Relaxed point defects in K2ZnSnTe4 (I-42m)

Each is one defect in a periodic cell, named by the atoms that it adds and removes. Nearby atoms may have rearranged, and its site needn't be the most stable one. Unless it was free, the lattice is the bulk crystal's, which may come from another functional.

Te in place of one K atom (K11Sn6Te25Zn6, charge +3), loosely relaxed in r2SCAN:
48
Lattice="8.6855 -8.6855 0 8.6855 8.6855 0 4.3428 4.3428 10.7338" pbc="T T T"
Sn 12.95 -4.343 0.007
K 4.444 0.129 0.018
Sn 12.699 4.329 -0.001
Zn 8.719 8.389 0.013
Te 9.858 -7.071 1.593
Te 7.298 -1.471 1.709
Te 15.806 -1.545 1.679
Te 10.2 1.497 1.74
Te 11.507 6.018 1.819
Te 11.509 -2.891 1.86
Te 5.778 2.917 1.868
Te 14.339 2.907 1.855
K 8.728 -4.218 3.539
Sn 17.203 0.02 3.527
K 8.711 4.338 3.527
Zn 13.07 -4.224 3.574
K 13.007 -0.137 3.59
Sn 8.768 -0.017 3.589
K 4.545 0.133 3.645
Zn 12.979 4.81 3.656
Te 11.718 2.924 5.039
Te 5.978 5.89 5.341
Te 10.217 7.391 5.265
Te 11.637 -5.705 5.405
Te 10.247 -1.497 5.439
Te 15.861 1.522 5.394
Te 14.564 5.956 5.427
Te 7.415 1.507 5.506
Zn 8.73 -0.148 7.133
Zn 17.391 0.081 7.102
Sn 4.669 4.286 7.094
Sn 13.069 4.29 7.111
K 17.287 4.258 7.105
K 8.886 4.46 7.061
K 13.147 0.007 7.165
K 12.967 8.749 7.182
Te 7.254 7.212 8.797
Te 15.817 7.164 8.792
Te 18.817 1.505 8.944
Te 11.583 5.75 8.935
Te 11.492 -3.084 9.009
Te 5.991 2.83 9.039
Te 14.433 2.757 8.956
Te 10.382 1.172 9.211
Te 12.181 -0.888 10.699
K 17.166 4.211 10.722
Zn 13.091 4.32 10.691
K 12.91 8.586 10.713

Te in place of one K atom (K11Sn6Te25Zn6, charge -1), loosely relaxed in r2SCAN:
48
Lattice="8.6855 -8.6855 0 8.6855 8.6855 0 4.3428 4.3428 10.7338" pbc="T T T"
K 12.925 -0.095 0.004
K 8.646 4.257 0
Zn 17.339 0.016 0.116
Sn 4.412 4.402 0.272
Te 7.441 -1.849 1.196
Te 10.12 1.37 1.645
Te 14.418 2.816 1.702
Te 11.523 5.805 1.668
Te 7.208 7.179 1.811
Te 1.442 1.423 1.886
Te 5.89 2.795 2.002
Te 11.85 -2.793 2.241
K 8.71 -4.476 3.376
Sn 8.698 -0.292 3.356
Zn 13.03 4.365 3.409
K 4.135 -0.013 3.615
K 8.732 4.387 3.572
K 13.127 0.133 3.684
Sn 8.687 8.604 3.709
Zn 4.558 4.311 3.815
Te 14.543 5.972 4.968
Te 7.221 1.323 5.141
Te 11.539 2.967 5.176
Te 10.193 -1.503 5.376
Te 2.891 2.829 5.364
Te 15.904 1.465 5.503
Te 5.857 5.831 5.639
Te 10.091 7.202 5.672
Sn 13.107 4.526 6.911
Zn 8.632 -0.015 6.996
K 8.622 4.241 7.134
K 17.402 4.376 7.065
K 13.074 8.757 7.149
Sn 12.942 -4.394 7.307
K 12.839 0.022 7.341
Zn 17.324 0.099 7.347
Te 14.437 2.871 8.718
Te 15.848 7.162 8.713
Te 10.006 1.5 8.775
Te 11.5 5.868 8.852
Te 11.492 -2.912 9.111
Te 5.786 2.866 9.115
Te 10.178 10.178 9.08
Te 15.741 -1.265 9.178
Zn 13.087 4.404 10.448
Sn 8.635 -0.067 10.587
Te 13.565 0.445 10.711
K 8.68 4.412 10.726

Te in place of one K atom (K11Sn6Te25Zn6, charge -3), relaxed in r2SCAN:
48
Lattice="8.6855 -8.6855 0 8.6855 8.6855 0 4.3428 4.3428 10.7338" pbc="T T T"
Te 8.955 -4.318 0.009
Zn 8.615 -0.051 0.008
K 12.953 -0.116 0.002
Sn 12.945 4.29 0.004
Te 9.945 -6.765 1.441
Te 7.044 -1.362 1.75
Te 7.247 7.24 1.702
Te 10.123 1.449 1.774
Te 14.353 2.829 1.85
Te 5.879 2.867 1.829
Te 11.513 5.826 1.825
Te 11.793 -2.828 2.002
K 8.589 -4.165 3.36
Sn 8.983 8.704 3.471
Sn 8.571 0.035 3.575
K 4.308 0.057 3.562
Zn 4.552 4.368 3.592
K 8.731 4.386 3.596
Zn 13.031 4.39 3.639
K 13.119 0.045 3.695
Te 2.887 2.865 5.175
Te 14.55 5.967 5.197
Te 16.011 1.407 5.329
Te 11.605 2.873 5.334
Te 10.105 -1.406 5.41
Te 7.203 1.559 5.46
Te 5.902 5.81 5.499
Te 10.335 7.086 5.463
K 17.304 4.26 7.008
Zn 8.865 8.665 7.046
Sn 4.291 4.234 7.141
K 13.006 8.634 7.145
Zn 8.655 0.058 7.173
K 8.857 4.303 7.154
Sn 13.27 4.287 7.208
K 12.945 -0.121 7.372
Te 7.396 7.136 8.649
Te 15.857 7.158 8.821
Te 11.385 -3.007 8.857
Te 10.166 10.157 8.915
Te 10.028 1.507 8.969
Te 5.779 2.852 9.024
Te 11.589 5.788 8.994
Te 14.28 2.412 9.3
Zn 12.923 -4.254 10.7
K 8.612 4.458 10.717
Sn 8.63 8.632 10.707
K 12.974 8.677 10.73

Te in place of one K atom (K11Sn6Te25Zn6, charge +2, atomic moments summing to 0.6 μB), relaxed in r2SCAN:
48
Lattice="8.6855 -8.6855 0 8.6855 8.6855 0 4.3428 4.3428 10.7338" pbc="T T T"
Zn 8.772 0.008 0.017
Te 7.917 -4.96 0.271
Te 9.826 -7.002 1.552
Te 15.845 -1.513 1.635
Te 11.564 -2.891 1.768
Te 7.289 -1.405 1.764
Te 10.245 1.501 1.798
Te 5.809 2.873 1.772
Te 14.376 2.924 1.809
Te 11.498 5.965 1.894
Zn 13.107 -4.257 3.485
Sn 17.217 0.035 3.497
K 8.647 4.323 3.543
K 8.786 -4.13 3.581
K 13.025 -0.157 3.63
Sn 8.772 0.022 3.645
K 4.559 0.086 3.634
Zn 12.953 4.698 3.735
Te 2.926 2.863 5.173
Te 11.659 2.889 5.195
Te 10.188 7.342 5.232
Te 5.909 5.807 5.337
Te 15.847 1.496 5.378
Te 10.251 -1.477 5.476
Te 7.383 1.511 5.548
Te 14.559 5.896 5.459
Sn 4.463 4.207 7.028
Zn 17.384 0.041 7.08
K 17.365 4.207 7.091
K 8.876 4.397 7.093
Zn 8.811 -0.056 7.204
Sn 13.066 4.282 7.19
K 12.967 8.719 7.153
K 13.095 -0.034 7.286
Te 7.247 7.158 8.736
Te 11.519 -3.078 8.848
Te 15.851 7.198 8.794
Te 10.15 10.148 8.897
Te 5.906 2.813 8.974
Te 14.458 2.774 9.035
Te 11.599 5.778 8.993
Te 10.346 1.311 9.224
Zn 12.976 12.841 10.611
Sn 17.307 -0.055 10.66
K 17.275 4.262 10.689
K 8.707 4.42 10.712
K 12.969 8.625 10.705
Sn 17.066 8.728 10.723

Te in place of one K atom (K11Sn6Te25Zn6, charge -2, atomic moments summing to 0.6 μB), relaxed in r2SCAN:
48
Lattice="8.6855 -8.6855 0 8.6855 8.6855 0 4.3428 4.3428 10.7338" pbc="T T T"
K 12.993 -0.077 0.009
Sn 12.963 4.294 0.017
Zn 8.59 -0.03 0.071
Te 9.964 -6.801 1.43
Te 7.254 7.252 1.692
Te 7.042 -1.375 1.809
Te 10.123 1.45 1.793
Te 5.883 2.863 1.81
Te 11.533 5.835 1.845
Te 14.384 2.832 1.864
Te 11.824 -2.823 1.981
K 8.613 -4.157 3.362
Sn 8.86 8.784 3.459
Sn 8.583 0.04 3.609
K 4.358 0.057 3.579
Zn 4.578 4.378 3.587
K 8.687 4.402 3.578
Zn 13.018 4.355 3.617
K 13.11 0.02 3.674
Te 2.902 2.875 5.149
Te 11.535 2.836 5.282
Te 14.517 5.82 5.329
Te 10.295 7.188 5.342
Te 10.101 -1.426 5.424
Te 15.97 1.45 5.365
Te 7.187 1.539 5.482
Te 5.911 5.833 5.488
K 17.37 4.254 7.016
Zn 8.869 8.696 7.049
Sn 4.299 4.25 7.117
K 8.83 4.313 7.131
Zn 8.653 0.04 7.193
Sn 13.127 4.17 7.211
K 13.004 8.634 7.15
K 12.936 -0.122 7.346
Te 7.423 7.136 8.635
Te 11.413 -2.984 8.845
Te 15.865 7.146 8.853
Te 10.192 10.164 8.915
Te 10.029 1.51 8.964
Te 5.786 2.867 9.002
Te 11.596 5.76 8.977
Te 14.294 2.456 9.364
Zn 12.933 -4.265 10.662
Te 13.314 0.036 10.712
K 8.621 4.437 10.71
Sn 8.653 8.634 10.693
K 13.015 8.677 10.726

Te in place of one Zn atom (K12Sn6Te25Zn5, charge +2), loosely relaxed in r2SCAN:
48
Lattice="8.6855 -8.6855 0 8.6855 8.6855 0 4.3428 4.3428 10.7338" pbc="T T T"
K 8.677 -4.337 0.044
K 4.351 -0.011 0.042
Zn 8.707 0.022 0.067
Sn 12.995 4.305 0.058
Te 7.252 7.253 1.613
Te 7.215 -1.484 1.743
Te 11.591 -2.834 1.783
Te 5.851 2.895 1.785
Te 10.151 1.451 1.872
Te 14.512 2.862 1.874
Te 11.534 5.814 1.865
Te 10.308 -7.019 2.12
Zn 4.402 4.398 3.441
K 8.586 -4.183 3.635
K 4.5 -0.094 3.623
K 12.936 0.014 3.619
K 8.696 4.246 3.617
Zn 13.062 4.368 3.631
Sn 8.649 -0.05 3.652
Sn 17.363 0.001 3.674
Te 11.48 -5.875 5.028
Te 5.854 5.855 5.237
Te 11.555 2.868 5.302
Te 15.844 1.448 5.425
Te 14.487 5.808 5.443
Te 10.118 7.176 5.434
Te 10.174 -1.482 5.531
Te 7.208 1.474 5.519
Sn 4.288 4.284 6.837
K 17.272 4.236 7.15
K 12.914 8.576 7.144
Zn 8.736 0.043 7.234
Zn 17.349 -0.001 7.167
K 13.044 0.112 7.17
Sn 12.988 4.296 7.218
K 8.807 4.359 7.161
Te 5.908 2.727 8.617
Te 11.462 -2.8 8.712
Te 18.841 1.476 8.905
Te 7.17 7.156 8.857
Te 15.906 7.211 8.88
Te 10.173 1.474 9.032
Te 14.489 2.864 9.058
Te 11.547 5.797 9.05
Te 4.512 4.442 10.552
K 17.278 4.422 10.732
K 13.104 8.588 10.726
Sn 8.658 8.652 10.684

Te in place of one Zn atom (K12Sn6Te25Zn5, charge +1, atomic moments summing to 0.6 μB), loosely relaxed in r2SCAN:
48
Lattice="8.6855 -8.6855 0 8.6855 8.6855 0 4.3428 4.3428 10.7338" pbc="T T T"
K 8.695 -4.408 0.042
K 4.249 0.009 0.036
K 13.011 0.064 0.004
K 8.751 4.31 0.002
Zn 8.71 0.029 0.058
Sn 12.997 4.311 0.073
Te 11.583 -2.837 1.738
Te 7.218 -1.475 1.732
Te 5.851 2.891 1.746
Te 15.839 -1.516 1.911
Te 10.16 1.465 1.853
Te 14.508 2.87 1.896
Te 11.548 5.819 1.897
Te 10.339 -7.016 2.177
Zn 4.394 4.395 3.424
K 8.593 -4.194 3.618
K 4.488 -0.083 3.61
Sn 8.661 -0.036 3.637
K 12.947 0.001 3.627
K 8.698 4.253 3.624
Zn 13.053 4.365 3.646
Sn 17.388 0.019 3.688
Te 11.462 -5.899 4.928
Te 5.839 5.827 5.224
Te 11.563 2.864 5.326
Te 15.874 1.484 5.445
Te 14.496 5.813 5.442
Te 10.168 7.192 5.448
Te 10.173 -1.463 5.514
Te 7.227 1.477 5.5
Sn 12.941 -4.428 6.846
K 17.318 4.269 7.147
K 8.808 4.396 7.146
K 12.95 8.621 7.142
Zn 8.728 0.04 7.235
Zn 17.371 0.004 7.156
K 13.09 0.116 7.154
Sn 13.002 4.308 7.231
Te 5.974 2.767 8.617
Te 11.475 -2.724 8.672
Te 7.186 7.172 8.826
Te 15.904 7.215 8.899
Te 10.174 10.167 8.894
Te 10.166 1.476 9.034
Te 14.504 2.873 9.069
Te 11.553 5.811 9.061
Te 12.898 12.852 10.443
Sn 8.664 8.654 10.656

K in place of one Te atom (K13Sn6Te23Zn6, charge +1), relaxed in r2SCAN:
48
Lattice="8.6855 -8.6855 0 8.6855 8.6855 0 4.3428 4.3428 10.7338" pbc="T T T"
Sn 4.387 -4.312 0.025
Zn 8.79 0.106 0.089
K 12.961 0.052 0.111
K 8.753 4.28 0.115
Sn 4.368 4.361 0.088
K 9.754 -7.599 0.386
Te 7.309 -1.391 1.832
Te 11.529 -2.904 1.89
Te 10.254 1.566 1.886
Te 5.79 2.84 1.892
Te 14.614 2.952 1.86
Te 11.652 5.914 1.859
Te 7.318 7.3 1.91
K 13.125 0.022 3.629
Zn 4.358 4.354 3.621
K 8.711 4.427 3.63
Zn 13.136 4.435 3.622
Sn 9.061 9.06 3.572
K 8.633 -4.235 3.711
K 4.463 -0.054 3.714
Sn 8.771 0.076 3.682
Te 2.82 2.813 5.241
Te 11.613 2.914 5.27
Te 15.896 1.468 5.438
Te 5.819 5.815 5.384
Te 10.16 7.215 5.444
Te 10.205 -1.45 5.482
Te 7.245 1.509 5.485
Te 14.543 5.856 5.455
Zn 8.635 8.635 7.024
Sn 4.293 4.284 7.07
Zn 8.685 -0.011 7.195
K 13.067 0.033 7.157
Sn 13.027 4.335 7.204
K 17.303 4.3 7.19
K 8.727 4.383 7.161
K 12.989 8.613 7.196
Te 11.431 -2.982 8.914
Te 10.175 1.491 8.895
Te 5.709 2.75 8.931
Te 15.924 7.227 8.943
Te 7.261 7.262 8.93
Te 18.859 1.49 8.972
Te 14.532 2.936 9.075
Te 11.619 5.841 9.067
Zn 11.938 11.935 10.079
K 12.93 0.357 10.722
K 9.041 4.237 10.731

K in place of one Te atom (K13Sn6Te23Zn6, charge +3), loosely relaxed in r2SCAN:
48
Lattice="8.6855 -8.6855 0 8.6855 8.6855 0 4.3428 4.3428 10.7338" pbc="T T T"
K 12.896 0.081 0.022
K 8.783 4.199 0.025
Sn 4.347 4.341 0.118
K 9.646 -7.618 0.965
Te 7.309 -1.373 1.699
Te 7.075 7.06 1.739
Te 10.243 1.547 1.767
Te 14.624 2.941 1.82
Te 11.635 5.91 1.812
Te 11.495 -2.916 1.894
Te 5.764 2.799 1.901
K 12.941 0.125 3.539
K 8.805 4.227 3.544
Zn 4.332 4.33 3.541
Sn 8.762 0.063 3.577
Zn 13.138 4.437 3.574
K 8.602 -4.122 3.663
K 4.543 -0.098 3.671
Sn 7.939 7.889 4.274
Te 14.573 -2.789 5.229
Te 11.621 2.926 5.221
Te 10.222 -1.424 5.399
Te 7.261 1.521 5.391
Te 3.012 2.985 5.421
Te 14.561 5.87 5.394
Te 15.935 1.513 5.54
Te 10.208 7.205 5.616
Zn 8.724 0.033 7.122
K 13.017 0.102 7.117
K 8.769 4.306 7.133
Sn 13.045 4.351 7.131
Sn 4.495 4.466 7.23
K 17.46 4.48 7.186
K 13.197 8.771 7.203
Zn 17.393 0.039 7.256
Te 10.195 1.509 8.859
Te 11.623 5.883 8.944
Te 15.964 7.254 8.868
Te 15.911 -1.437 8.973
Te 14.575 2.944 8.956
Te 11.575 -2.839 9.05
Te 5.851 2.897 9.101
Te 10.224 10.213 9.061
Zn 20.739 3.38 10.004
K 12.98 0.366 10.634
K 9.024 4.296 10.647
Sn 8.748 0.043 10.709
Zn 13.144 4.454 10.702

K in place of one Te atom (K13Sn6Te23Zn6, charge -1), loosely relaxed in r2SCAN:
48
Lattice="8.6855 -8.6855 0 8.6855 8.6855 0 4.3428 4.3428 10.7338" pbc="T T T"
Sn 13.039 4.338 0.032
K 13.065 0.043 0.061
Zn 8.748 0.067 0.052
K 8.742 4.36 0.051
K 2.118 2.106 1.423
Te 11.494 -2.957 1.781
Te 7.252 -1.437 1.764
Te 10.209 1.521 1.845
Te 5.74 2.807 1.782
Te 7.176 7.162 1.762
Te 14.556 2.924 1.932
Te 11.618 5.873 1.916
Sn 17.558 0.224 3.471
Sn 8.709 0.025 3.639
K 13.123 -0.046 3.593
Zn 4.338 4.329 3.637
K 8.649 4.427 3.588
Zn 13.096 4.415 3.65
K 8.525 -4.223 3.737
K 4.486 -0.161 3.737
Te 2.662 2.648 4.875
Te 11.555 2.875 5.288
Te 5.842 5.825 5.257
Te 15.841 1.432 5.438
Te 10.116 7.179 5.409
Te 10.175 -1.478 5.454
Te 7.21 1.493 5.459
Te 14.532 5.834 5.509
Sn 12.902 -4.449 7.062
K 13.066 -0.082 7.134
K 8.63 4.394 7.121
Zn 8.71 8.709 7.055
Zn 8.648 -0.035 7.171
Sn 12.993 4.283 7.214
K 17.453 4.285 7.195
K 12.967 8.736 7.186
Te 10.153 1.453 8.869
Te 7.216 7.209 8.859
Te 15.885 7.197 8.9
Te 10.22 10.202 8.866
Te 5.925 2.841 9.142
Te 14.523 2.895 9.076
Te 11.582 5.821 9.053
Te 11.546 -2.751 9.188
Zn 12.523 12.515 10.366
K 12.856 0.219 10.637
K 8.903 4.157 10.625
Sn 8.737 8.73 10.651

K in place of one Te atom (K13Sn6Te23Zn6, charge +2, atomic moments summing to 0.6 μB), relaxed in r2SCAN:
48
Lattice="8.6855 -8.6855 0 8.6855 8.6855 0 4.3428 4.3428 10.7338" pbc="T T T"
Sn 4.385 -4.314 0.023
Zn 8.788 0.107 0.055
K 12.928 0.074 0.085
K 8.771 4.232 0.083
Sn 4.36 4.352 0.099
K 9.752 -7.575 0.476
Te 7.31 -1.371 1.802
Te 10.246 1.559 1.849
Te 11.545 -2.893 1.901
Te 5.789 2.846 1.904
Te 14.62 2.952 1.863
Te 11.642 5.914 1.861
Te 7.225 7.215 1.851
K 13.054 0.044 3.625
Zn 4.371 4.367 3.637
K 8.727 4.356 3.626
Zn 13.142 4.445 3.617
K 8.644 -4.165 3.702
K 4.523 -0.048 3.71
Sn 8.771 0.082 3.661
Sn 8.776 8.744 3.684
Te 2.843 2.83 5.275
Te 11.615 2.923 5.257
Te 5.846 5.84 5.395
Te 14.554 5.862 5.443
Te 10.204 -1.444 5.465
Te 7.246 1.511 5.468
Te 15.916 1.504 5.474
Te 10.203 7.213 5.5
Sn 4.327 4.313 7.083
Zn 8.681 8.678 7.094
Zn 8.691 -0.003 7.183
K 13.012 0.023 7.171
K 8.712 4.325 7.174
Sn 13.031 4.341 7.182
K 17.344 4.36 7.193
K 13.066 8.65 7.204
Te 11.456 -2.96 8.936
Te 10.174 1.485 8.895
Te 15.934 7.228 8.932
Te 7.266 7.267 8.911
Te 5.733 2.779 8.967
Te 14.54 2.931 9.029
Te 11.607 5.853 9.016
Te 10.184 10.173 8.988
Zn 11.96 11.956 10.014
K 12.937 0.386 10.709
K 9.046 4.242 10.711

K in place of one Zn atom (K13Sn6Te24Zn5, charge -1), relaxed in r2SCAN:
48
Lattice="8.6855 -8.6855 0 8.6855 8.6855 0 4.3428 4.3428 10.7338" pbc="T T T"
Zn 8.711 0.029 -0.001
K 13.089 0.021 0.002
Sn 13.005 4.312 0.007
Te 7.197 -1.488 1.624
Te 10.178 1.499 1.728
Te 11.545 -2.881 1.805
Te 5.816 2.856 1.811
Te 14.501 2.869 1.864
Te 11.565 5.811 1.864
Te 7.034 7.023 2.14
Te 1.656 1.641 2.187
Sn 8.662 -0.021 3.523
K 8.675 -4.271 3.606
K 4.428 -0.015 3.611
K 12.968 -0.003 3.596
K 8.686 4.275 3.602
Zn 4.369 4.363 3.586
Zn 13.052 4.362 3.595
Sn 8.682 8.668 3.634
Te 2.895 2.889 5.286
Te 11.559 2.866 5.291
Te 5.833 5.83 5.309
Te 10.145 -1.467 5.391
Te 7.224 1.466 5.397
Te 14.502 5.813 5.394
Te 15.897 1.477 5.461
Te 10.168 7.211 5.478
Zn 8.712 0.022 7.119
K 13.058 0.035 7.117
Sn 4.361 4.347 7.135
K 17.369 4.285 7.123
K 8.727 4.367 7.121
K 12.98 8.68 7.13
Zn 17.374 0.008 7.178
Sn 13.004 4.313 7.181
Te 11.342 -2.652 8.555
Te 6.037 2.661 8.588
Te 15.905 7.21 8.848
Te 10.155 1.46 8.94
Te 7.179 7.176 8.863
Te 14.501 2.865 9.014
Te 11.554 5.817 9.005
Te 10.151 10.151 8.96
K 13.015 -4.331 10.71
K 13.011 -0.07 10.725
K 8.603 4.316 10.723
Sn 8.647 8.637 10.729
K 13.056 8.759 10.732

K in place of one Sn atom (K13Sn5Te24Zn6, charge -3), relaxed in r2SCAN:
48
Lattice="8.6855 -8.6855 0 8.6855 8.6855 0 4.3428 4.3428 10.7338" pbc="T T T"
Zn 8.711 0.027 0.125
Zn 17.403 0.045 0.14
Sn 13.007 4.305 0.088
Te 10.363 -6.999 1.416
Te 15.758 -1.601 1.365
Te 11.576 -2.859 1.762
Te 7.194 -1.502 1.814
Te 5.831 2.891 1.765
Te 10.191 1.495 1.93
Te 14.51 2.866 1.947
Te 11.558 5.819 1.928
Zn 4.389 4.388 3.481
K 8.742 8.706 3.541
K 8.7 -4.479 3.574
K 4.223 0.003 3.571
K 13.211 -0.043 3.569
K 8.651 4.514 3.568
Sn 8.666 -0.037 3.664
Zn 13.051 4.365 3.672
Te 2.886 2.875 5.163
Te 11.533 2.842 5.311
Te 5.82 5.818 5.313
Te 14.504 5.822 5.444
Te 10.153 -1.483 5.505
Te 7.207 1.457 5.49
Te 15.673 1.661 5.618
Te 10.362 6.982 5.646
Zn 8.67 8.67 6.887
Sn 4.313 4.309 7.111
Zn 8.707 0.023 7.226
K 13.046 0.06 7.157
Sn 12.983 4.305 7.234
K 17.319 4.261 7.161
K 8.738 4.36 7.16
K 12.957 8.644 7.164
Te 15.897 -1.471 8.661
Te 18.775 1.409 8.728
Te 11.539 -2.858 8.892
Te 5.823 2.864 8.91
Te 15.894 7.205 8.904
Te 10.156 1.472 9.008
Te 14.471 2.912 9.16
Te 11.601 5.792 9.164
Sn 8.638 8.636 10.587
K 13.062 -0.032 10.709
K 17.429 4.324 10.701
K 8.644 4.378 10.711
K 13.004 8.758 10.701

K in place of one Sn atom (K13Sn5Te24Zn6, charge -2, atomic moments summing to 0.6 μB), relaxed in r2SCAN:
48
Lattice="8.6855 -8.6855 0 8.6855 8.6855 0 4.3428 4.3428 10.7338" pbc="T T T"
Zn 8.715 0.029 0.128
Sn 13.003 4.319 0.085
Te 10.316 -7.03 1.198
Te 15.75 -1.604 1.263
Te 11.561 -2.855 1.819
Te 7.198 -1.496 1.82
Te 5.832 2.872 1.827
Te 10.196 1.499 1.927
Te 14.507 2.873 1.935
Te 11.56 5.822 1.942
K 8.758 8.696 3.447
Zn 4.374 4.375 3.526
K 8.683 -4.434 3.59
K 4.276 -0.01 3.595
K 13.178 -0.017 3.586
K 8.677 4.466 3.592
Sn 8.672 -0.029 3.664
Zn 13.052 4.357 3.684
Te 2.863 2.849 5.178
Te 11.54 2.847 5.334
Te 5.837 5.83 5.292
Te 10.154 -1.483 5.498
Te 7.207 1.461 5.484
Te 14.504 5.818 5.452
Te 15.717 1.613 5.617
Te 10.316 7.009 5.658
Zn 8.672 8.671 6.884
Sn 4.32 4.315 7.06
Zn 8.705 0.021 7.216
K 13.062 0.058 7.171
K 17.312 4.263 7.17
K 8.735 4.363 7.177
K 12.953 8.635 7.177
Sn 12.986 4.312 7.251
Te 11.529 -2.846 8.822
Te 18.777 1.413 8.806
Te 7.225 7.22 8.846
Te 5.826 2.856 8.852
Te 15.897 7.213 8.904
Te 10.151 1.471 8.994
Te 14.477 2.913 9.162
Te 11.597 5.795 9.172
Zn 13.009 -4.335 10.682
K 12.988 0.055 10.722
K 8.726 4.308 10.73
K 17.36 4.394 10.719
Sn 8.687 8.682 10.702
K 13.073 8.695 10.722

Zn in place of one Te atom (K12Sn6Te23Zn7, charge +2), loosely relaxed in r2SCAN:
48
Lattice="8.6855 -8.6855 0 8.6855 8.6855 0 4.3428 4.3428 10.7338" pbc="T T T"
Sn 4.394 -4.304 -0.001
K 8.739 -4.128 0.007
K 4.562 0.043 0.009
Zn 8.778 0.091 0.018
K 12.842 0.053 0.106
K 8.751 4.154 0.105
Sn 4.343 4.333 0.081
Zn 9.133 -8.233 0.472
Te 7.293 -1.402 1.724
Te 11.634 5.872 1.846
Te 10.216 1.524 1.854
Te 14.567 2.938 1.854
Te 11.566 -2.93 1.958
Te 5.767 2.878 1.96
Te 6.991 6.984 1.983
Sn 17.507 0.143 3.122
Sn 8.723 0.032 3.639
K 13.036 0.069 3.626
K 8.757 4.343 3.625
Zn 13.131 4.44 3.609
K 8.677 -4.163 3.655
K 4.527 -0.01 3.655
Zn 4.419 4.414 3.759
Te 16.053 1.535 5.121
Te 10.216 7.376 5.119
Te 11.627 2.931 5.268
Te 14.568 5.875 5.405
Te 10.231 -1.427 5.459
Te 7.264 1.541 5.457
Te 5.909 5.905 5.536
Te 2.987 2.966 5.572
Zn 8.577 8.577 6.802
K 13.101 0.184 7.132
K 8.875 4.419 7.127
Zn 8.767 0.08 7.175
Sn 13.062 4.367 7.168
K 17.375 4.4 7.182
K 13.072 8.663 7.183
Sn 4.467 4.451 7.369
Te 7.302 7.296 8.794
Te 10.226 1.536 8.939
Te 15.965 7.27 8.863
Te 10.142 10.14 8.906
Te 14.557 2.926 9.005
Te 11.615 5.866 8.997
Te 11.677 -2.906 9.43
Te 5.784 2.984 9.444
Zn 11.726 11.724 10.191

Zn in place of one Te atom (K12Sn6Te23Zn7, charge +1, atomic moments summing to 0.6 μB), relaxed in r2SCAN:
48
Lattice="8.6855 -8.6855 0 8.6855 8.6855 0 4.3428 4.3428 10.7338" pbc="T T T"
Sn 4.389 -4.306 0.046
K 8.717 -4.161 0.018
K 4.532 0.025 0.019
Sn 4.347 4.334 0.033
Zn 8.764 0.075 0.052
K 12.887 0.074 0.114
K 8.766 4.199 0.113
Zn 9.111 -8.258 0.419
Te 7.283 -1.412 1.768
Te 11.565 -2.927 1.905
Te 10.214 1.522 1.866
Te 5.767 2.877 1.918
Te 14.565 2.964 1.928
Te 11.651 5.87 1.92
Te 7.003 6.982 1.915
Sn 8.836 8.819 3.101
K 13.051 0.047 3.623
K 8.739 4.354 3.626
K 8.733 -4.194 3.676
K 4.492 0.041 3.676
Sn 8.726 0.032 3.664
Zn 4.419 4.419 3.744
Zn 13.146 4.455 3.655
Te 16.048 1.524 5.111
Te 10.213 7.349 5.125
Te 11.632 2.929 5.318
Te 2.925 2.917 5.416
Te 5.971 5.965 5.36
Te 10.236 -1.415 5.495
Te 7.268 1.541 5.484
Te 14.591 5.901 5.463
Zn 8.561 8.561 6.781
K 13.107 0.139 7.137
K 8.831 4.422 7.134
Zn 8.765 0.082 7.213
Sn 13.074 4.375 7.2
K 17.419 4.384 7.199
K 13.06 8.718 7.196
Sn 13.15 -4.211 7.268
Te 18.828 1.459 8.85
Te 7.286 7.282 8.757
Te 15.955 7.269 8.887
Te 10.23 1.538 8.97
Te 14.56 2.927 9.043
Te 11.616 5.865 9.031
Te 11.608 -2.894 9.487
Te 5.796 2.932 9.472
Zn 11.75 11.745 10.112

Zn in place of one K atom (K11Sn6Te24Zn7, charge +1), loosely relaxed in r2SCAN:
48
Lattice="8.6855 -8.6855 0 8.6855 8.6855 0 4.3428 4.3428 10.7338" pbc="T T T"
Sn 12.986 -4.35 0.012
K 12.896 -0.013 0
Zn 7.732 -6.657 0.601
Te 7.21 -1.417 1.647
Te 10.028 -7.194 1.686
Te 15.825 -1.522 1.706
Te 10.173 1.521 1.804
Te 14.355 2.866 1.843
Te 11.568 5.872 1.796
Te 11.589 -2.832 1.859
Te 5.803 2.906 1.868
K 8.666 -4.175 3.287
Zn 13.092 -4.23 3.577
Sn 17.29 -0.051 3.607
Sn 8.639 0.014 3.557
K 4.447 0.064 3.585
K 8.701 4.341 3.577
K 12.965 -0.017 3.735
Zn 12.899 4.652 3.733
Te 11.569 -5.74 5.277
Te 11.612 2.927 5.274
Te 10.132 -1.419 5.413
Te 7.228 1.544 5.406
Te 15.896 1.467 5.421
Te 5.888 5.89 5.416
Te 14.547 5.912 5.373
Te 10.219 7.268 5.361
K 17.342 4.303 7.05
Zn 8.719 0.1 7.131
Sn 4.439 4.298 7.114
K 8.82 4.379 7.128
K 12.999 8.748 7.148
Sn 13.078 4.364 7.177
Zn 8.745 8.715 7.162
K 13.058 0.026 7.6
Te 7.292 7.178 8.831
Te 15.894 7.236 8.794
Te 11.432 -2.958 8.887
Te 10.165 1.525 8.949
Te 5.91 2.813 8.948
Te 18.851 1.498 8.965
Te 14.527 2.91 9.01
Te 11.595 5.868 8.96
Sn 8.625 0.032 10.642
K 8.771 4.421 10.702
Zn 13.076 4.407 10.731
K 13.026 8.594 10.731
Zn 13.054 12.626 10.674
